Relaxed crystal structures

CoSO4·H2O (C2/c), relaxed in r2SCAN+U:
{"group": "C2/c", "cell": {"a": 6.898, "b": 7.704, "c": 7.448, "beta": 116.35}, "sites": [["Co", "4c", 0.25, 0.25, 0], ["H", "8f", 0.0856, 0.0386, 0.7045], ["S", "4e", 0, 0.408, 0.25], ["O", "4e", 0, 0.8867, 0.25], ["O", "8f", 0.0173, 0.2987, 0.0961], ["O", "8f", 0.1961, 0.4798, 0.8428]]}
